Relaxed crystal structures

Cu2CoRhO4 (C2/m), relaxed in r2SCAN:
{"group": "C2/m", "cell": {"a": 11.417, "b": 2.943, "c": 5.163, "beta": 98.13}, "sites": [["Cu", "4i", 0.252, 0, 0.7716], ["Co", "2a", 0, 0, 0], ["Rh", "2d", 0, 0.5, 0.5], ["O", "4i", 0.0898, 0, 0.7143], ["O", "4i", 0.414, 0, 0.8204]]}

Cu2CoRhO4 (C2/m), relaxed in PBEsol:
{"group": "C2/m", "cell": {"a": 11.358, "b": 2.929, "c": 5.14, "beta": 98.12}, "sites": [["Cu", "4i", 0.2522, 0, 0.7731], ["Co", "2a", 0, 0, 0], ["Rh", "2d", 0, 0.5, 0.5], ["O", "4i", 0.0895, 0, 0.7136], ["O", "4i", 0.4147, 0, 0.8202]]}

Cu2AlRhO4 (C2/m), relaxed in r2SCAN:
{"group": "C2/m", "cell": {"a": 11.455, "b": 2.948, "c": 5.163, "beta": 98.32}, "sites": [["Cu", "4i", 0.251, 0, 0.7592], ["Al", "2a", 0, 0, 0], ["Rh", "2d", 0, 0.5, 0.5], ["O", "4i", 0.0889, 0, 0.7182], ["O", "4i", 0.4136, 0, 0.8224]]}
